Relaxed surfaces of PaRbCu2S4 (Cmcm)

Miller indices refer to the conventional cell with roughly a = 4.0 Å, b = 13.9 Å, c = 14.2 Å. A slab's termination, or an adsorbate's site, needn't be the most stable one. Unless it was free, the lattice is the bulk crystal's, which may come from another functional.

A (001) slab (8 Cu, 4 Pa, 4 Rb and 16 S atoms), relaxed in r2SCAN:
32
Lattice="7.2168 0 0 -2.1813 7.6296 0 0 0 30.1234" pbc="T T F"
Rb 3.229 2.999 8.315
S 5.855 1.705 9.903
S 4.779 5.462 9.91
S 2.24 0.643 10.281
S 1.148 4.449 10.306
Cu 4.217 1.205 11.431
Cu 3.128 5.02 11.44
Pa -1.084 3.816 11.546
Pa 5.027 7.627 11.482
Cu 1.892 2.596 11.598
Cu 0.815 6.428 11.551
S 3.866 3.166 12.738
S 2.783 6.987 12.709
S 0.261 2.112 13.12
S -0.82 5.98 13.101
Rb 2.947 0.842 15.059
Rb 1.856 4.657 15.064
S 0.271 2.165 17.022
S -0.83 5.927 17.004
S 3.874 3.172 17.415
S 2.776 6.981 17.385
Cu 0.801 6.411 18.525
Pa 0.006 0.001 18.577
Cu 1.905 2.613 18.572
Pa 6.117 3.812 18.642
Cu 4.219 1.205 18.684
Cu 3.127 5.02 18.693
S 2.239 0.634 19.818
S 1.15 4.458 19.842
S 5.87 1.647 20.213
S 4.764 5.519 20.22
Rb 2.138 6.814 21.809

A (001) slab (4 Cu, 2 Pa, 2 Rb and 8 S atoms), relaxed in r2SCAN with the first 6 atoms held:
16
Lattice="3.9676 0 0 1.9838 6.9388 0 0 0 28.1607" pbc="T T F"
Cu 3.968 4.387 11.447
Pa 0 0 11.506
Cu 1.984 2.552 11.565
S 1.984 4.599 12.731
S 1.984 0.853 13.099
Rb 3.968 3.062 15.062
Rb 1.984 3.955 8.334
S 3.968 6.067 9.835
S 3.968 2.35 10.24
S 1.984 0.94 16.912
S 1.984 4.673 17.273
Pa 3.968 0.099 18.539
Cu 1.984 2.666 18.495
Cu 3.968 4.456 18.55
S 3.968 2.451 19.709
S 3.968 6.195 20.052
